Mn3Cr8Si5 (Pm-3m)

Mn3Cr8Si5 was built from Mn3Fe8Si5 (Pm-3m; itself a constructed crystal) by replacing Fe by Cr.

How was it computed?
The geometry is from PBEsol (420 eV cutoff) under symmetry constraints. Values from the hybrid HSE06 and the machine-learned potential MACE-MPA-0 follow a separate relaxation.

Computing times, on virtual CPUs of a shared AMD EPYC server
Method | k-points | One run
PBEsol | 6×6×6 | 95 s on 1 CPU
HSE06 | 6×6×6 | 62 s on 16 CPUs
MACE-MPA-0 | n/a | under 1 s on 1 CPU
PBEsol+DMFT (w2dynamics) | 6×6×6 | not given
One run is the wall time to compute the 16-atom cell from scratch, at fixed geometry with those k-points, plus any analysis of its bands, orbitals and charges, which differs between methods. DMFT's k-points and times are for primitive cells, which can have fewer atoms, and one run covers its bands and all the iterations of its loop.

The formation energy's elemental references include antiferromagnetic fcc Mn. HSE06 tends to make a metal's bands too wide and its moments too large, so a GGA is often nearer to measurement. The density of states is a broadened average over interpolated bands, and can be 20% or more from the value at the Fermi level itself. The spins were started parallel, and another order may lie lower.

Where are the atoms?
The crystal is cubic (Pm-3m). Its primitive cell in fractional coordinates:
a, b, c = 5.681, 5.681, 5.681 Å; α, β, γ = 90°, 90°, 90°
Si 0 0 0
Si 0.5 0.5 0.5
Si 0.5 0 0
Si 0 0.5 0
Si 0 0 0.5
Mn 0 0.5 0.5
Mn 0.5 0 0.5
Mn 0.5 0.5 0
Cr 0.2485 0.2485 0.2485
Cr 0.7515 0.7515 0.7515
Cr 0.7515 0.2485 0.2485
Cr 0.2485 0.7515 0.7515
Cr 0.7515 0.7515 0.2485
Cr 0.2485 0.2485 0.7515
Cr 0.2485 0.7515 0.2485
Cr 0.7515 0.2485 0.7515

What does the calculation predict?
Property | Method and value
Formation energy (eV/atom) | MACE-MPA-0 gives −0.178
Spin moment per atom (μB) | HSE06 gives 1.19
Volume per atom (Å³) | MACE-MPA-0 gives 11.30
Bulk modulus (GPa) | MACE-MPA-0 gives 141
Density of states within 0.4 eV of E_F (states/eV per atom) | HSE06 gives 0.31

Dynamical mean-field theory (PBEsol+DMFT in w2dynamics; U = 4.5 eV and J = 0.7 eV on Cr d; U = 6 eV and J = 0.76 eV on Mn d) describes the paramagnet at 600 K. Such results depend on U and J. The paramagnet is a metal whose quasiparticles are damped, so its mass enhancement is rough. It has a mass enhancement of 2.6 and unscreened d moments of up to 1.8 μB.

What is known of its stability?
At 0 K, MACE-MPA-0 finds it unstable, with imaginary vibration at the zone centre (down to 75i cm⁻¹).